Relaxed surfaces of ZnPt3O4 (Cmmm)

Miller indices refer to the conventional cell with roughly a = 6.2 Å, b = 6.2 Å, c = 5.3 Å. A slab's termination, or an adsorbate's site, needn't be the most stable one. Unless it was free, the lattice is the bulk crystal's, which may come from another functional.

A (021) slab (16 O, 12 Pt and 4 Zn atoms), relaxed in r2SCAN with the first 16 atoms held:
32
Lattice="6.1393 0 0 -3.0696 6.1338 0 0 0 23.6466" pbc="T T F"
O 0 1.912 9.795
O 3.07 1.909 9.8
Zn 0 0 10.481
Pt 3.07 0 10.481
Pt -1.535 3.067 10.481
Pt 1.535 3.067 10.481
O 0 4.225 11.161
O 3.07 4.222 11.166
O 0 0.324 12.486
O 3.07 0.327 12.481
Pt 1.535 1.481 13.166
Pt 4.604 1.481 13.166
Zn 0 4.548 13.166
Pt 3.07 4.548 13.166
O 3.07 2.639 13.846
O 0 2.636 13.851
O 0 3.506 7.162
O 3.07 3.457 7.164
Pt 0 1.657 7.805
Zn 3.07 1.675 7.805
Pt -1.536 4.626 7.801
Pt 1.536 4.626 7.801
O 0 5.879 8.421
O 3.07 5.82 8.461
O 3.07 4.804 15.225
O 0 4.862 15.185
Pt 0 2.891 15.841
Zn 3.07 2.873 15.841
Pt -1.534 6.056 15.846
Pt 1.534 6.056 15.846
O 0 1.043 16.485
O 3.07 1.091 16.482

A (110) slab (24 O, 18 Pt and 6 Zn atoms), relaxed in r2SCAN with the first 20 atoms held:
48
Lattice="5.2819 0 0 0 8.7517 0 0 0 27.3458" pbc="T T F"
O 1.298 1.113 11.485
O 3.984 1.113 11.485
O 1.298 5.489 11.485
O 3.984 5.489 11.485
Pt 2.641 0.035 12.577
Pt 0 2.222 12.577
Pt 2.641 4.41 12.577
Pt 0 6.598 12.577
O 1.298 3.332 13.669
O 3.984 3.332 13.669
O 1.298 7.707 13.669
O 3.984 7.707 13.669
Zn 0 0.069 14.765
Pt 2.641 2.257 14.765
Zn 0 4.445 14.765
Pt 2.641 6.633 14.765
O 1.298 1.182 15.861
O 3.984 1.182 15.861
O 1.298 5.558 15.861
O 3.984 5.558 15.861
O 3.924 1.079 7.505
O 1.358 5.455 7.505
Pt 2.364 0.443 8.346
Pt 2.918 4.818 8.346
Pt 0.108 1.951 8.42
Pt 5.174 6.327 8.42
O 1.335 3.256 9.337
O 3.985 3.322 9.278
O 3.947 7.632 9.337
O 1.297 7.698 9.278
Zn 5.236 0.143 10.204
Zn 0.046 4.518 10.204
Pt 2.663 2.278 10.407
Pt 2.619 6.654 10.407
Pt 2.681 0.012 16.941
Pt 5.245 2.352 16.899
Pt 2.601 4.388 16.941
Pt 0.037 6.728 16.899
O 3.851 3.223 17.972
O 1.155 3.501 17.981
O 1.431 7.599 17.972
O 4.127 7.877 17.981
Pt 2.732 1.754 18.886
Pt 2.55 6.13 18.886
Zn 5.034 0.54 19.048
Zn 0.248 4.916 19.048
O 1.372 0.894 19.887
O 3.91 5.269 19.887

A (010) slab (32 O, 24 Pt and 8 Zn atoms), relaxed in r2SCAN with the first 28 atoms held:
64
Lattice="8.0987 0 0 1.209 8.008 0 0 0 26.6941" pbc="T T F"
O 3.174 1.018 11.791
Pt 5.213 1.001 11.788
O 7.252 0.984 11.785
O 1.48 2.986 11.791
O 5.501 3.02 11.785
Pt 7.54 3.003 11.788
Pt 1.768 5.005 11.788
O 3.807 4.988 11.785
O 7.828 5.022 11.791
O 2.056 7.024 11.785
Pt 4.095 7.007 11.788
O 6.134 6.99 11.791
Zn 0 0 13.347
Pt 2.327 2.002 13.347
Zn 4.654 4.004 13.347
Pt 6.981 6.006 13.347
O 3.174 1.018 14.903
Pt 5.213 1.001 14.906
O 7.252 0.984 14.909
O 1.48 2.986 14.903
O 5.501 3.02 14.909
Pt 7.54 3.003 14.906
Pt 1.768 5.005 14.906
O 3.807 4.988 14.909
O 7.828 5.022 14.903
O 2.056 7.024 14.909
Pt 4.095 7.007 14.906
O 6.134 6.99 14.903
Pt 2.164 1.862 7.226
Zn 0.361 0.31 7.312
O 7.189 0.952 8.732
O 5.561 3.009 8.717
O 3.805 5.049 8.717
O 2.015 6.966 8.732
O 3.192 1.025 8.799
Pt 5.182 1.021 8.776
O 1.49 3.003 8.799
Pt 7.549 2.989 8.826
O 7.889 4.932 8.768
Pt 1.784 4.972 8.776
Pt 4.082 7.018 8.826
O 6.055 7.064 8.768
Zn 7.078 6.09 10.083
Pt 4.654 4.004 10.189
Pt 9.254 7.961 10.246
Zn 2.63 2.263 10.279
Pt 4.6 3.957 16.448
Zn 7.284 6.267 16.415
Pt 0 0 16.505
Zn 2.424 2.086 16.611
O 3.235 0.928 17.926
Pt 5.228 0.968 17.918
Pt 7.527 3.015 17.868
O 1.401 3.06 17.926
Pt 1.738 5.025 17.918
O 7.846 5.029 17.895
Pt 4.104 6.993 17.868
O 6.144 7.007 17.895
O 7.25 1.045 17.977
O 5.46 2.962 17.962
O 3.744 4.956 17.962
O 2.116 7.013 17.977
Zn 5.015 4.314 19.382
Pt 6.818 5.866 19.468

A (011) slab (24 O, 18 Pt and 6 Zn atoms), relaxed in r2SCAN with the first 18 atoms held:
48
Lattice="6.1393 0 0 0 8.1731 0 0 0 26.3122" pbc="T T F"
Pt 1.535 5.276 11.141
Pt 4.604 5.276 11.141
Zn 0 0 12.148
Pt 3.07 0 12.148
O 0 2.031 12.13
O 3.07 2.027 12.133
O 0 6.142 12.167
O 3.07 6.146 12.164
Pt 1.535 2.897 13.156
Pt 4.604 2.897 13.156
O 0 7.82 14.149
O 3.07 7.824 14.145
O 0 3.767 14.179
O 3.07 3.762 14.183
Pt 0 5.793 14.164
Zn 3.07 5.793 14.164
Pt 1.535 0.517 15.171
Pt 4.604 0.517 15.171
Pt 4.529 3.066 7.827
O 0.055 2.3 8.128
O 2.612 2.933 8.057
Pt 2.771 4.938 8.099
O 6.114 6.82 8.071
O 3.061 6.863 8.065
Zn 0.009 4.929 8.17
Pt 1.52 7.559 9.121
Pt 4.584 7.591 9.124
Zn 2.715 2.34 9.987
O 3.044 0.324 10.147
Pt 0.068 2.291 10.102
O 0.002 0.265 10.159
O 0.03 4.345 10.156
O 3.057 4.361 10.263
O 6.126 1.432 16.049
O 3.099 1.449 16.157
Pt 3.138 3.502 16.21
O 3.071 5.528 16.153
O 6.114 5.469 16.165
Zn 5.785 3.453 16.326
Pt 1.515 6.375 17.188
Pt 4.59 6.407 17.191
Zn 3.079 0.865 18.142
Pt 5.841 0.856 18.214
O 3.124 3.493 18.184
O 3.045 7.146 18.241
O 6.131 7.103 18.247
O 5.682 2.861 18.255
Pt 1.46 2.728 18.485
